Relaxed structures from a DFT study of the fcc Ir(111) / 6.9 O atoms per nm² / fcc Ir(111) junction

They can include metastable forms and reference structures, such as a clean host or a free molecule. Learned potentials proposed many of the starting structures, and made any amorphous part.

The stack (Ir89O4), relaxed in r2SCAN under constraints:
93
Lattice="8.1564 0 0 -4.0782 7.0637 0 0 0 34" pbc="T T F"
Ir 0 1.57 6.5
Ir 2.719 1.57 6.5
Ir 5.438 1.57 6.5
Ir -1.359 3.924 6.5
Ir 1.359 3.924 6.5
Ir 4.078 3.924 6.5
Ir -2.719 6.279 6.5
Ir 0 6.279 6.5
Ir 2.719 6.279 6.5
Ir 1.359 0.785 8.72
Ir 4.078 0.785 8.72
Ir 6.797 0.785 8.72
Ir 0 3.139 8.72
Ir 2.719 3.139 8.72
Ir 5.438 3.139 8.72
Ir -1.359 5.494 8.72
Ir 1.359 5.494 8.72
Ir 4.078 5.494 8.72
Ir 8.155 -0.001 10.934
Ir -1.352 2.356 10.921
Ir 1.349 2.355 10.922
Ir 4.077 2.354 10.917
Ir -2.714 4.715 10.921
Ir -0.002 4.708 10.893
Ir 2.712 4.715 10.921
Ir -1.364 7.055 10.922
Ir 1.361 7.055 10.921
Ir 2.69 1.553 13.115
Ir 5.463 1.552 13.115
Ir -1.338 3.937 13.145
Ir 1.334 3.937 13.144
Ir 4.076 3.955 13.115
Ir -0.002 6.25 13.144
Ir -0.003 1.568 13.196
Ir -2.722 6.277 13.196
Ir 2.717 6.278 13.195
Ir 4.076 0.792 15.194
Ir 2.724 3.134 15.194
Ir 5.427 3.134 15.193
Ir 1.362 0.786 15.435
Ir 6.793 0.786 15.437
Ir 4.077 5.49 15.437
Ir -0.003 3.142 15.493
Ir -1.359 5.49 15.493
Ir 1.354 5.491 15.491
O 4.076 0.986 17.139
O 2.892 3.037 17.139
O 5.259 3.037 17.138
Ir -0.002 4.708 17.726
Ir 4.075 7.062 17.739
Ir -1.259 2.259 17.83
Ir 1.254 2.258 17.829
Ir -2.752 4.844 17.83
Ir 2.746 4.844 17.83
Ir -1.496 7.02 17.829
Ir 1.49 7.02 17.83
O 4.076 2.353 19.157
Ir -1.355 3.927 20.03
Ir 1.349 3.927 20.032
Ir -0.003 6.269 20.031
Ir 2.589 1.495 20.081
Ir 5.564 1.494 20.081
Ir -0.002 1.582 20.051
Ir 4.076 4.071 20.081
Ir -2.709 6.271 20.051
Ir 2.704 6.271 20.051
Ir 1.358 0.784 22.306
Ir 4.076 0.785 22.287
Ir 6.795 0.784 22.306
Ir -0.002 3.14 22.285
Ir 2.718 3.137 22.287
Ir 5.434 3.137 22.286
Ir -1.36 5.492 22.285
Ir 1.356 5.492 22.284
Ir 4.076 5.492 22.306
Ir 1.357 2.353 24.493
Ir 4.075 2.353 24.493
Ir 6.794 2.353 24.493
Ir -0.003 4.708 24.493
Ir 2.716 4.708 24.493
Ir 5.435 4.708 24.493
Ir -1.362 7.062 24.493
Ir 1.357 7.062 24.493
Ir 4.075 7.062 24.493
Ir -0.003 1.568 26.713
Ir 2.716 1.568 26.713
Ir 5.435 1.568 26.713
Ir -1.362 3.923 26.713
Ir 1.357 3.923 26.713
Ir 4.075 3.923 26.713
Ir -2.722 6.277 26.713
Ir -0.003 6.277 26.713
Ir 2.716 6.277 26.713

The stack (Ir89O4), relaxed in r2SCAN under constraints:
93
Lattice="8.1564 0 0 -4.0782 7.0637 0 0 0 34" pbc="T T F"
Ir 0 1.57 6.5
Ir 2.719 1.57 6.5
Ir 5.438 1.57 6.5
Ir -1.359 3.924 6.5
Ir 1.359 3.924 6.5
Ir 4.078 3.924 6.5
Ir -2.719 6.279 6.5
Ir 0 6.279 6.5
Ir 2.719 6.279 6.5
Ir 1.359 0.785 8.72
Ir 4.078 0.785 8.72
Ir 6.797 0.785 8.72
Ir 0 3.139 8.72
Ir 2.719 3.139 8.72
Ir 5.438 3.139 8.72
Ir -1.359 5.494 8.72
Ir 1.359 5.494 8.72
Ir 4.078 5.494 8.72
Ir 1.372 2.362 10.915
Ir 4.078 2.36 10.911
Ir 6.784 2.361 10.914
Ir 0 4.715 10.936
Ir 2.723 4.706 10.911
Ir 5.431 4.705 10.91
Ir 4.077 7.049 10.914
Ir -1.355 7.061 10.935
Ir 1.352 7.059 10.935
Ir -0.002 1.569 13.069
Ir 2.741 1.58 13.143
Ir 5.411 1.58 13.144
Ir -1.384 3.937 13.143
Ir 1.38 3.939 13.143
Ir 4.077 3.924 13.147
Ir -2.72 6.251 13.143
Ir 2.714 6.251 13.143
Ir -0.003 6.277 13.217
Ir 1.344 0.792 15.19
Ir 6.811 0.793 15.189
Ir -0.001 3.122 15.19
Ir 4.078 0.782 15.506
Ir 2.713 3.136 15.458
Ir 5.441 3.135 15.458
Ir -1.358 5.494 15.504
Ir 1.357 5.495 15.506
Ir 4.077 5.498 15.458
O 1.192 0.88 17.145
O 6.965 0.881 17.145
O -0.001 2.947 17.145
Ir 5.335 1.664 17.85
Ir 4.078 3.924 17.794
Ir 2.749 6.143 17.85
Ir -0.002 6.278 17.752
Ir 2.82 1.665 17.851
Ir -1.494 3.965 17.851
Ir 1.493 3.964 17.851
Ir -2.751 6.142 17.851
O 0 1.569 19.17
Ir 0 4.719 20.043
Ir -1.351 7.058 20.043
Ir 1.352 7.059 20.042
Ir 4.078 2.338 20.077
Ir 1.485 2.426 20.101
Ir 6.671 2.427 20.101
Ir -2.706 4.716 20.076
Ir 2.705 4.716 20.077
Ir 4.078 6.918 20.101
Ir 1.358 0.786 22.307
Ir 4.079 0.781 22.306
Ir 6.799 0.785 22.306
Ir 0.001 3.137 22.307
Ir 2.719 3.139 22.326
Ir 5.438 3.139 22.326
Ir -1.356 5.495 22.304
Ir 1.357 5.495 22.306
Ir 4.078 5.494 22.326
Ir 0.001 1.57 24.513
Ir 2.72 1.57 24.513
Ir 5.439 1.57 24.513
Ir -1.358 3.924 24.513
Ir 1.36 3.924 24.513
Ir 4.079 3.924 24.513
Ir -2.718 6.279 24.513
Ir 0.001 6.279 24.513
Ir 2.72 6.279 24.513
Ir 0.001 0 26.733
Ir 2.72 0 26.733
Ir 5.439 0 26.733
Ir -1.358 2.355 26.733
Ir 1.36 2.355 26.733
Ir 4.079 2.355 26.733
Ir -2.718 4.709 26.733
Ir 0.001 4.709 26.733
Ir 2.72 4.709 26.733

The stack (Ir88O4), relaxed in r2SCAN under constraints:
92
Lattice="8.1564 0 0 -4.0782 7.0637 0 0 0 34" pbc="T T F"
Ir 0 1.57 6.5
Ir 2.719 1.57 6.5
Ir 5.438 1.57 6.5
Ir -1.359 3.924 6.5
Ir 1.359 3.924 6.5
Ir 4.078 3.924 6.5
Ir -2.719 6.279 6.5
Ir 0 6.279 6.5
Ir 2.719 6.279 6.5
Ir 1.359 0.785 8.72
Ir 4.078 0.785 8.72
Ir 6.797 0.785 8.72
Ir 0 3.139 8.72
Ir 2.719 3.139 8.72
Ir 5.438 3.139 8.72
Ir -1.359 5.494 8.72
Ir 1.359 5.494 8.72
Ir 4.078 5.494 8.72
Ir 8.15 0.002 10.913
Ir 1.359 2.354 10.917
Ir 4.085 2.364 10.918
Ir 6.79 2.355 10.933
Ir -2.718 4.707 10.897
Ir -0.004 4.711 10.932
Ir 2.713 4.711 10.913
Ir -1.367 7.051 10.918
Ir 1.363 7.061 10.925
Ir -0.015 1.593 13.141
Ir 2.738 1.557 13.121
Ir 1.329 3.922 13.142
Ir 4.088 3.934 13.136
Ir -2.724 6.262 13.135
Ir 5.443 1.572 13.177
Ir -1.354 3.918 13.151
Ir -0.003 6.27 13.176
Ir 2.725 6.271 13.158
Ir 1.362 0.822 15.19
Ir 2.685 3.115 15.191
Ir 6.851 0.67 15.356
Ir 5.326 3.214 15.394
Ir -1.486 5.548 15.393
Ir 1.483 5.5 15.355
Ir 4.071 0.786 15.481
Ir 4.07 5.495 15.473
O -1.118 2.476 16.076
O 0.011 4.439 16.077
O 1.29 1.081 17.139
O 2.419 3.044 17.14
Ir 5.388 0.026 17.743
Ir 5.387 4.735 17.735
Ir 4.132 2.306 17.822
Ir -1.291 7.036 17.823
Ir 7.975 0.02 17.861
Ir 2.607 4.851 17.86
Ir -1.384 2.406 18.025
Ir -0.061 4.699 18.026
Ir 4.015 3.949 20.039
Ir -2.774 6.314 20.04
Ir -0.027 1.598 20.074
Ir 2.656 1.602 20.065
Ir 5.37 1.586 20.08
Ir 1.317 3.928 20.075
Ir -1.436 3.964 20.095
Ir -0.052 6.323 20.081
Ir 2.654 6.313 20.058
Ir 1.306 0.81 22.284
Ir 4.02 0.813 22.319
Ir 6.745 0.81 22.303
Ir -0.057 3.167 22.299
Ir 2.668 3.165 22.283
Ir 5.373 3.157 22.299
Ir -1.409 5.534 22.298
Ir 1.309 5.518 22.303
Ir 4.017 5.523 22.291
Ir 2.661 0.027 24.496
Ir 5.38 0.027 24.496
Ir 8.099 0.027 24.496
Ir 1.302 2.381 24.496
Ir 4.021 2.381 24.496
Ir 6.74 2.381 24.496
Ir -0.057 4.736 24.496
Ir 2.661 4.736 24.496
Ir 5.38 4.736 24.496
Ir -0.057 1.596 26.716
Ir 2.661 1.596 26.716
Ir 5.38 1.596 26.716
Ir -1.417 3.951 26.716
Ir 1.302 3.951 26.716
Ir 4.021 3.951 26.716
Ir -2.776 6.305 26.716
Ir -0.057 6.305 26.716
Ir 2.661 6.305 26.716

The stack (Ir88O4), relaxed in r2SCAN under constraints:
92
Lattice="8.1564 0 0 -4.0782 7.0637 0 0 0 34" pbc="T T F"
Ir 0 1.57 6.5
Ir 2.719 1.57 6.5
Ir 5.438 1.57 6.5
Ir -1.359 3.924 6.5
Ir 1.359 3.924 6.5
Ir 4.078 3.924 6.5
Ir -2.719 6.279 6.5
Ir 0 6.279 6.5
Ir 2.719 6.279 6.5
Ir 1.359 0.785 8.72
Ir 4.078 0.785 8.72
Ir 6.797 0.785 8.72
Ir 0 3.139 8.72
Ir 2.719 3.139 8.72
Ir 5.438 3.139 8.72
Ir -1.359 5.494 8.72
Ir 1.359 5.494 8.72
Ir 4.078 5.494 8.72
Ir 0 0 10.939
Ir -1.353 2.357 10.916
Ir 1.348 2.357 10.916
Ir 4.077 2.354 10.935
Ir -2.713 4.714 10.916
Ir -0.002 4.708 10.893
Ir 2.711 4.714 10.916
Ir -1.363 7.053 10.916
Ir 1.36 7.055 10.916
Ir 2.692 1.554 13.116
Ir 5.46 1.554 13.114
Ir -1.339 3.936 13.147
Ir 1.335 3.937 13.147
Ir 4.076 3.952 13.114
Ir -0.001 6.252 13.147
Ir -0.003 1.566 13.189
Ir -2.723 6.278 13.189
Ir 2.718 6.278 13.188
Ir 4.076 0.796 15.195
Ir 2.727 3.132 15.195
Ir 5.424 3.131 15.194
Ir 1.335 0.771 15.444
Ir 6.818 0.771 15.446
Ir 4.077 5.519 15.446
Ir -0.004 3.123 15.507
Ir -1.375 5.499 15.507
Ir 1.371 5.501 15.506
O 4.076 0.945 17.121
O 2.856 3.058 17.121
O 5.294 3.057 17.121
Ir -0.002 4.708 17.719
Ir -1.229 2.175 17.796
Ir 1.224 2.173 17.795
Ir -2.809 4.912 17.796
Ir 2.805 4.913 17.796
Ir -1.585 7.037 17.795
Ir 1.579 7.036 17.796
O 4.075 2.353 19.11
Ir -0.003 1.534 19.971
Ir 2.578 1.489 20.022
Ir 5.572 1.489 20.023
Ir -1.344 3.933 19.964
Ir 1.337 3.934 19.963
Ir 4.076 4.081 20.023
Ir -2.751 6.294 19.971
Ir -0.003 6.255 19.963
Ir 2.744 6.294 19.971
Ir 4.075 0.782 22.227
Ir -0.003 3.139 22.223
Ir 2.715 3.138 22.227
Ir 5.436 3.139 22.227
Ir -1.361 5.492 22.223
Ir 1.356 5.492 22.222
Ir 1.36 0.786 22.256
Ir 6.792 0.785 22.257
Ir 4.075 5.49 22.257
Ir 1.356 2.353 24.433
Ir 4.075 2.353 24.433
Ir 6.794 2.353 24.433
Ir -0.003 4.707 24.433
Ir 2.716 4.707 24.433
Ir 5.434 4.707 24.433
Ir -1.363 7.062 24.433
Ir 1.356 7.062 24.433
Ir 4.075 7.062 24.433
Ir -0.003 1.568 26.653
Ir 2.716 1.568 26.653
Ir 5.434 1.568 26.653
Ir -1.363 3.923 26.653
Ir 1.356 3.923 26.653
Ir 4.075 3.923 26.653
Ir -2.722 6.277 26.653
Ir -0.003 6.277 26.653
Ir 2.716 6.277 26.653

The stack (Ir89O4), relaxed in r2SCAN under constraints:
93
Lattice="8.1564 0 0 -4.0782 7.0637 0 0 0 34" pbc="T T F"
Ir 0 1.57 6.5
Ir 2.719 1.57 6.5
Ir 5.438 1.57 6.5
Ir -1.359 3.924 6.5
Ir 1.359 3.924 6.5
Ir 4.078 3.924 6.5
Ir -2.719 6.279 6.5
Ir 0 6.279 6.5
Ir 2.719 6.279 6.5
Ir 1.359 0.785 8.72
Ir 4.078 0.785 8.72
Ir 6.797 0.785 8.72
Ir 0 3.139 8.72
Ir 2.719 3.139 8.72
Ir 5.438 3.139 8.72
Ir -1.359 5.494 8.72
Ir 1.359 5.494 8.72
Ir 4.078 5.494 8.72
Ir 5.439 0 10.929
Ir -1.357 2.356 10.918
Ir 1.354 2.357 10.918
Ir 4.078 2.356 10.929
Ir -0.001 4.704 10.918
Ir 2.721 4.711 10.927
Ir 5.433 4.711 10.928
Ir -1.362 7.062 10.931
Ir 4.077 7.059 10.928
Ir 2.589 1.642 13.142
Ir 5.562 1.642 13.143
Ir 4.075 3.922 13.144
Ir -0.002 6.131 13.142
Ir -2.719 6.279 13.144
Ir 2.715 6.278 13.144
Ir -0.002 1.569 13.154
Ir -1.361 3.923 13.154
Ir 1.358 3.924 13.153
O 4.075 0.784 14.071
Ir 1.266 0.701 15.394
Ir 6.884 0.7 15.394
Ir 2.742 3.259 15.394
Ir 5.406 3.259 15.394
Ir -1.48 5.457 15.394
Ir 1.474 5.456 15.393
Ir 4.076 5.494 15.456
Ir -0.004 3.139 15.565
O 2.898 1.464 16.139
O 5.252 1.464 16.138
O -0.003 6.488 16.139
Ir -0.004 1.568 17.777
Ir -1.365 3.925 17.777
Ir 1.357 3.925 17.778
Ir 4.074 3.921 17.818
Ir -2.719 6.281 17.819
Ir 2.712 6.281 17.818
Ir 2.72 1.568 18.074
Ir 5.428 1.567 18.075
Ir -0.003 6.284 18.074
Ir -1.34 2.369 20.119
Ir 1.33 2.369 20.119
Ir 4.074 2.388 20.146
Ir -0.005 4.681 20.119
Ir 2.715 4.709 20.057
Ir 5.432 4.709 20.056
Ir -1.392 7.047 20.146
Ir 1.384 7.047 20.146
Ir 4.073 7.063 20.056
Ir 1.347 0.786 22.338
Ir 4.076 0.786 22.34
Ir 6.803 0.787 22.339
Ir 2.711 3.148 22.339
Ir 5.44 3.148 22.339
Ir -1.367 5.487 22.338
Ir 1.361 5.487 22.339
Ir 4.075 5.495 22.329
Ir -0.003 3.14 22.369
Ir -0.002 1.571 24.54
Ir 2.717 1.571 24.54
Ir 5.435 1.571 24.54
Ir -1.362 3.926 24.54
Ir 1.357 3.926 24.54
Ir 4.076 3.926 24.54
Ir -2.721 6.281 24.54
Ir -0.002 6.281 24.54
Ir 2.717 6.281 24.54
Ir 2.717 0.002 26.76
Ir 5.436 0.002 26.76
Ir 8.154 0.002 26.76
Ir 1.357 2.356 26.76
Ir 4.076 2.356 26.76
Ir 6.795 2.356 26.76
Ir -0.002 4.711 26.76
Ir 2.717 4.711 26.76
Ir 5.435 4.711 26.76

The stack (Ir88O4), relaxed in r2SCAN under constraints:
92
Lattice="8.1564 0 0 -4.0782 7.0637 0 0 0 34" pbc="T T F"
Ir 0 1.57 6.5
Ir 2.719 1.57 6.5
Ir 5.438 1.57 6.5
Ir -1.359 3.924 6.5
Ir 1.359 3.924 6.5
Ir 4.078 3.924 6.5
Ir -2.719 6.279 6.5
Ir 0 6.279 6.5
Ir 2.719 6.279 6.5
Ir 1.359 0.785 8.72
Ir 4.078 0.785 8.72
Ir 6.797 0.785 8.72
Ir 0 3.139 8.72
Ir 2.719 3.139 8.72
Ir 5.438 3.139 8.72
Ir -1.359 5.494 8.72
Ir 1.359 5.494 8.72
Ir 4.078 5.494 8.72
Ir 8.154 -0.001 10.926
Ir -1.355 2.353 10.916
Ir 1.349 2.355 10.919
Ir 4.077 2.352 10.914
Ir -2.714 4.713 10.92
Ir -0.002 4.707 10.895
Ir 2.715 4.711 10.922
Ir -1.362 7.058 10.916
Ir 1.364 7.051 10.937
Ir 2.689 1.558 13.119
Ir 5.464 1.582 13.144
Ir 1.337 3.937 13.146
Ir 4.089 3.948 13.131
Ir 0 6.259 13.133
Ir -0.005 1.567 13.185
Ir -1.347 3.93 13.152
Ir -2.722 6.279 13.175
Ir 2.713 6.282 13.18
Ir 4.068 0.792 15.195
Ir 2.73 3.13 15.201
Ir 5.428 3.191 15.276
Ir 1.354 0.759 15.443
Ir 6.776 0.777 15.423
Ir -1.36 5.493 15.431
Ir 4.068 5.503 15.409
Ir -0.001 3.15 15.467
Ir 1.349 5.49 15.464
O 4.005 0.892 17.134
O 2.904 3.005 17.139
O 5.334 3.257 17.184
Ir -0.025 4.685 17.688
Ir 4.059 7.018 17.685
Ir 1.226 2.228 17.789
Ir 6.838 2.277 17.769
Ir 2.784 4.818 17.788
Ir -1.582 6.843 17.773
Ir 1.465 6.974 17.781
O 4.059 2.328 19.084
Ir -0.06 6.221 19.944
Ir 2.554 1.463 20.008
Ir 5.531 1.462 20.02
Ir -0.034 1.551 19.971
Ir -1.395 3.898 19.969
Ir 1.329 3.882 19.959
Ir 4.054 4.037 20.021
Ir -2.741 6.193 19.983
Ir 2.696 6.23 19.97
Ir 1.323 0.737 22.231
Ir 4.044 0.743 22.216
Ir 6.764 0.744 22.242
Ir -0.036 3.1 22.222
Ir 2.685 3.096 22.229
Ir 5.403 3.095 22.221
Ir 4.038 5.444 22.248
Ir -1.392 5.451 22.215
Ir 1.326 5.452 22.211
Ir 1.325 2.31 24.424
Ir 4.044 2.31 24.424
Ir 6.763 2.31 24.424
Ir -0.034 4.664 24.424
Ir 2.684 4.664 24.424
Ir 5.403 4.664 24.424
Ir -1.394 7.019 24.424
Ir 1.325 7.019 24.424
Ir 4.044 7.019 24.424
Ir -0.034 1.525 26.644
Ir 2.684 1.525 26.644
Ir 5.403 1.525 26.644
Ir -1.394 3.88 26.644
Ir 1.325 3.88 26.644
Ir 4.044 3.88 26.644
Ir -2.753 6.234 26.644
Ir -0.034 6.234 26.644
Ir 2.684 6.234 26.644

The stack (Ir88O4), relaxed in r2SCAN under constraints:
92
Lattice="8.1564 0 0 -4.0782 7.0637 0 0 0 34" pbc="T T F"
Ir 0 1.57 6.5
Ir 2.719 1.57 6.5
Ir 5.438 1.57 6.5
Ir -1.359 3.924 6.5
Ir 1.359 3.924 6.5
Ir 4.078 3.924 6.5
Ir -2.719 6.279 6.5
Ir 0 6.279 6.5
Ir 2.719 6.279 6.5
Ir 1.359 0.785 8.72
Ir 4.078 0.785 8.72
Ir 6.797 0.785 8.72
Ir 0 3.139 8.72
Ir 2.719 3.139 8.72
Ir 5.438 3.139 8.72
Ir -1.359 5.494 8.72
Ir 1.359 5.494 8.72
Ir 4.078 5.494 8.72
Ir -1.356 2.357 10.95
Ir 1.353 2.354 10.912
Ir 4.075 2.356 10.924
Ir 0 4.711 10.892
Ir 2.717 4.712 10.916
Ir 5.437 4.708 10.917
Ir -1.364 7.06 10.916
Ir 1.361 7.062 10.915
Ir 4.077 7.061 10.922
Ir 2.719 1.568 13.147
Ir 5.433 1.568 13.149
Ir -1.354 3.934 13.14
Ir 1.351 3.923 13.124
Ir 0.004 6.276 13.117
Ir 0.002 1.563 13.155
Ir 4.077 3.921 13.156
Ir -2.72 6.279 13.158
Ir 2.719 6.277 13.162
Ir 4.066 0.626 15.342
Ir 2.588 3.202 15.343
Ir 1.358 0.77 15.397
Ir 6.793 0.783 15.405
Ir -0.002 3.121 15.389
Ir 5.567 3.204 15.353
Ir -1.369 5.531 15.379
Ir 1.348 5.498 15.386
Ir 4.101 5.51 15.422
O 4.064 2.339 16.275
Ir -1.26 2.435 17.573
Ir 1.284 2.386 17.595
Ir 2.576 4.756 17.583
Ir -2.533 4.886 17.588
Ir 1.252 6.91 17.57
Ir -0.018 4.709 17.686
Ir 4.063 7.042 17.679
O 2.785 1.401 18.174
O 5.219 1.66 18.22
O 4.116 3.773 18.224
Ir -0.035 1.517 19.899
Ir -1.387 3.908 19.918
Ir 1.346 3.89 19.94
Ir -2.751 6.235 19.939
Ir 2.692 6.239 19.897
Ir -0.028 6.224 19.956
Ir 2.697 1.476 20.085
Ir 5.388 1.536 20.161
Ir 4.05 3.868 20.166
Ir 1.312 0.736 22.215
Ir 4.033 0.716 22.235
Ir 6.781 0.729 22.22
Ir -0.029 3.098 22.194
Ir 2.659 3.084 22.224
Ir 5.432 3.107 22.246
Ir -1.391 5.45 22.202
Ir 1.329 5.444 22.2
Ir 4.04 5.462 22.237
Ir 1.326 2.311 24.424
Ir 4.044 2.311 24.424
Ir 6.763 2.311 24.424
Ir -0.034 4.665 24.424
Ir 2.685 4.665 24.424
Ir 5.404 4.665 24.424
Ir -1.393 7.02 24.424
Ir 1.326 7.02 24.424
Ir 4.044 7.02 24.424
Ir -0.034 1.526 26.644
Ir 2.685 1.526 26.644
Ir 5.404 1.526 26.644
Ir -1.393 3.88 26.644
Ir 1.326 3.88 26.644
Ir 4.044 3.88 26.644
Ir -2.753 6.235 26.644
Ir -0.034 6.235 26.644
Ir 2.685 6.235 26.644

The stack (Ir88O4), relaxed in r2SCAN under constraints:
92
Lattice="8.1564 0 0 -4.0782 7.0637 0 0 0 34" pbc="T T F"
Ir 0 1.57 6.5
Ir 2.719 1.57 6.5
Ir 5.438 1.57 6.5
Ir -1.359 3.924 6.5
Ir 1.359 3.924 6.5
Ir 4.078 3.924 6.5
Ir -2.719 6.279 6.5
Ir 0 6.279 6.5
Ir 2.719 6.279 6.5
Ir 1.359 0.785 8.72
Ir 4.078 0.785 8.72
Ir 6.797 0.785 8.72
Ir 0 3.139 8.72
Ir 2.719 3.139 8.72
Ir 5.438 3.139 8.72
Ir -1.359 5.494 8.72
Ir 1.359 5.494 8.72
Ir 4.078 5.494 8.72
Ir 2.719 0.004 10.929
Ir 6.796 2.342 10.913
Ir 1.361 2.351 10.932
Ir 4.072 2.352 10.932
Ir 0.009 4.715 10.917
Ir 2.72 4.713 10.917
Ir 5.426 4.713 10.918
Ir 1.364 7.062 10.913
Ir 4.07 7.058 10.906
Ir 0.003 1.548 13.136
Ir -1.379 3.914 13.092
Ir 1.375 3.934 13.145
Ir -2.741 6.289 13.131
Ir 0.023 6.287 13.133
Ir 2.717 6.271 13.142
Ir 5.433 1.549 13.162
Ir 2.713 1.572 13.193
Ir 4.063 3.926 13.165
Ir -0.025 3.154 15.195
Ir -1.366 5.488 15.185
Ir 5.451 3.099 15.276
Ir 4.077 0.791 15.435
Ir 6.802 0.788 15.42
Ir 4.098 5.508 15.435
Ir 1.368 0.791 15.475
Ir 2.719 3.14 15.487
Ir 1.359 5.527 15.465
O -0.186 3.284 17.141
O -1.297 5.414 17.133
O 5.52 3.048 17.187
Ir 2.737 1.612 17.706
Ir 2.731 6.349 17.725
Ir -0.073 1.48 17.811
Ir 4.029 4.026 17.792
Ir 1.483 4.069 17.806
Ir -2.832 6.386 17.796
Ir 0.214 6.51 17.788
O -1.348 3.969 19.094
Ir 0.018 0.067 19.99
Ir 2.773 0.077 19.955
Ir 5.452 0.106 19.994
Ir 6.815 2.262 20.038
Ir 1.385 2.413 19.97
Ir 4.104 2.398 19.982
Ir 2.744 4.746 19.992
Ir 0.154 4.833 20.025
Ir 5.339 4.834 20.037
Ir 1.387 0.845 22.229
Ir 4.104 0.846 22.231
Ir 0.026 3.201 22.246
Ir 2.747 3.195 22.239
Ir 5.466 3.201 22.238
Ir -1.332 5.553 22.233
Ir 1.388 5.561 22.248
Ir 6.831 0.853 22.264
Ir 4.104 5.551 22.258
Ir 0.027 1.632 24.441
Ir 2.746 1.632 24.441
Ir 5.464 1.632 24.441
Ir -1.333 3.987 24.441
Ir 1.386 3.987 24.441
Ir 4.105 3.987 24.441
Ir -2.692 6.341 24.441
Ir 0.027 6.341 24.441
Ir 2.746 6.341 24.441
Ir 0.027 0.062 26.661
Ir 2.746 0.062 26.661
Ir 5.464 0.062 26.661
Ir -1.333 2.417 26.661
Ir 1.386 2.417 26.661
Ir 4.105 2.417 26.661
Ir -2.692 4.771 26.661
Ir 0.027 4.771 26.661
Ir 2.746 4.771 26.661

The stack (Ir88O4), relaxed in r2SCAN under constraints:
92
Lattice="8.1564 0 0 -4.0782 7.0637 0 0 0 34" pbc="T T F"
Ir 0 1.57 6.5
Ir 2.719 1.57 6.5
Ir 5.438 1.57 6.5
Ir -1.359 3.924 6.5
Ir 1.359 3.924 6.5
Ir 4.078 3.924 6.5
Ir -2.719 6.279 6.5
Ir 0 6.279 6.5
Ir 2.719 6.279 6.5
Ir 1.359 0.785 8.72
Ir 4.078 0.785 8.72
Ir 6.797 0.785 8.72
Ir 0 3.139 8.72
Ir 2.719 3.139 8.72
Ir 5.438 3.139 8.72
Ir -1.359 5.494 8.72
Ir 1.359 5.494 8.72
Ir 4.078 5.494 8.72
Ir -1.359 2.354 10.915
Ir 1.36 2.361 10.919
Ir 4.072 2.357 10.919
Ir -2.718 4.716 10.922
Ir -0.004 4.724 10.919
Ir 2.718 4.709 10.896
Ir -1.36 7.062 10.925
Ir 1.359 7.058 10.925
Ir 4.076 7.057 10.923
Ir 0.02 1.55 13.135
Ir 5.414 1.561 13.136
Ir -1.369 3.939 13.142
Ir 1.365 3.933 13.14
Ir 4.078 3.939 13.134
Ir 2.713 1.548 13.159
Ir -2.719 6.276 13.185
Ir 0 6.265 13.173
Ir 2.715 6.258 13.156
Ir 6.787 0.802 15.223
Ir -0.014 3.134 15.228
Ir 2.757 3.126 15.263
Ir 5.417 3.122 15.267
Ir 4.078 0.752 15.407
Ir 1.371 0.789 15.462
Ir -1.355 5.494 15.451
Ir 1.355 5.489 15.5
Ir 4.068 5.511 15.472
O 6.769 1.057 17.164
O -0.22 3.045 17.18
O 5.413 3.042 17.188
O 3.045 3.07 17.219
Ir 2.721 0.015 17.734
Ir -2.686 4.812 17.832
Ir -0.024 4.865 17.834
Ir 2.714 4.911 17.809
Ir -3.947 7.06 17.835
Ir 5.26 0.079 17.851
Ir 1.416 2.23 17.887
Ir -0.001 1.624 20.043
Ir 2.753 1.622 20.04
Ir -1.366 3.941 20.036
Ir 1.375 3.955 20.026
Ir 4.095 3.958 20.031
Ir -2.706 6.318 20.02
Ir -0.006 6.348 20.022
Ir 2.719 6.358 20.014
Ir 5.436 1.627 20.063
Ir 0.007 3.181 22.244
Ir 2.726 3.182 22.247
Ir 1.371 0.827 22.264
Ir 4.088 0.829 22.267
Ir 6.797 0.836 22.257
Ir 5.443 3.194 22.253
Ir -1.355 5.542 22.262
Ir 1.364 5.546 22.253
Ir 4.087 5.549 22.258
Ir 0.006 0.048 24.454
Ir 2.725 0.048 24.454
Ir 5.443 0.048 24.454
Ir -1.354 2.403 24.454
Ir 1.365 2.403 24.454
Ir 4.084 2.403 24.454
Ir -2.713 4.757 24.454
Ir 0.006 4.757 24.454
Ir 2.725 4.757 24.454
Ir 0.006 1.618 26.674
Ir 2.725 1.618 26.674
Ir 5.443 1.618 26.674
Ir -1.354 3.972 26.674
Ir 1.365 3.972 26.674
Ir 4.084 3.972 26.674
Ir -2.713 6.327 26.674
Ir 0.006 6.327 26.674
Ir 2.725 6.327 26.674
